Relaxed structures: In0.625Ga0.375As/In0.6875Al0.3125P on InP(001)

Each layer is strained to the substrate's lattice, and an alloy is one quasirandom cell.

A superlattice of the two layers (Al6As24Ga7In35P24), relaxed in r2SCAN:
96
Lattice="8.3226 0 0 0 8.3226 0 0 0 34.6871" pbc="T T T"
In 0.018 4.155 0.734
Ga 4.149 4.156 0.733
In 0.018 0.004 0.784
In 4.144 0.004 0.802
As 2.192 4.156 2.208
As 6.137 4.159 2.155
As 6.248 0.001 2.313
As 2.075 0.003 2.367
In 6.205 2.13 3.787
In 2.122 6.192 3.846
In 6.205 6.192 3.784
In 2.122 2.129 3.854
As 8.295 2.191 5.329
As 8.296 6.131 5.325
As 4.196 2.081 5.442
As 4.195 6.241 5.438
Ga 4.206 -0.001 6.787
Ga 4.197 4.162 6.768
Ga 8.275 4.162 6.758
In 8.275 8.321 6.767
As 2.074 4.161 8.012
As 2.183 0 8.134
As 6.234 4.161 8.187
As 6.136 0 8.309
In 2.113 2.127 9.617
Ga 6.203 2.125 9.615
In 2.113 6.195 9.617
Ga 6.202 6.198 9.614
As 8.219 2.099 10.998
As 8.219 6.223 10.997
As 4.26 2.202 11.113
As 4.26 6.12 11.112
In 4.205 8.322 12.528
In 8.274 8.322 12.528
Ga 4.215 4.162 12.588
In 8.284 4.162 12.593
As 2.196 4.164 13.994
As 2.079 8.32 14.017
As 6.137 4.163 14.098
As 6.239 8.322 14.122
In 2.126 2.076 15.577
In 2.127 6.246 15.586
In 6.2 2.077 15.659
In 6.201 6.246 15.664
As 0.026 2.087 17.111
As 0.024 6.234 17.122
As 4.136 1.967 17.237
As 4.139 6.355 17.248
In 0.016 0.004 18.677
Al 4.149 0.005 18.703
In 0.017 4.155 18.668
In 4.146 4.156 18.653
P 6.134 0.015 20.03
P 2.194 0.006 20.069
P 6.239 4.147 20.073
P 2.086 4.157 20.116
In 6.204 2.082 21.542
In 2.123 6.243 21.547
In 6.207 6.241 21.487
In 2.121 2.081 21.563
P 8.302 6.251 22.906
P 8.318 2.075 22.957
P 4.192 6.136 23.028
P 4.169 2.186 23.078
Al 4.184 4.183 24.396
In 8.297 4.185 24.388
In 4.188 8.302 24.383
In 8.295 8.303 24.379
P 2.191 4.268 25.714
P 6.129 4.164 25.809
P 2.08 8.219 25.772
P 6.242 0 25.87
In 2.118 2.087 27.065
Al 6.209 2.08 27.07
Al 2.115 6.242 27.06
Al 6.211 6.244 27.065
P 0 6.229 28.232
P 8.22 2.092 28.325
P 4.166 6.343 28.348
P 4.27 1.981 28.442
In 4.186 4.185 29.742
In 8.3 4.186 29.743
Al 4.184 8.302 29.744
In 8.301 8.298 29.738
P 2.082 4.162 31.145
P 2.194 8.319 31.068
P 6.128 8.298 31.124
P 6.242 4.181 31.205
In 2.12 2.067 32.567
In 6.205 2.065 32.595
In 2.121 6.252 32.574
In 6.206 6.254 32.641
P 0.012 2.054 33.983
P 0.022 6.266 34.002
P 4.151 2.164 34.102
P 4.142 6.157 34.12
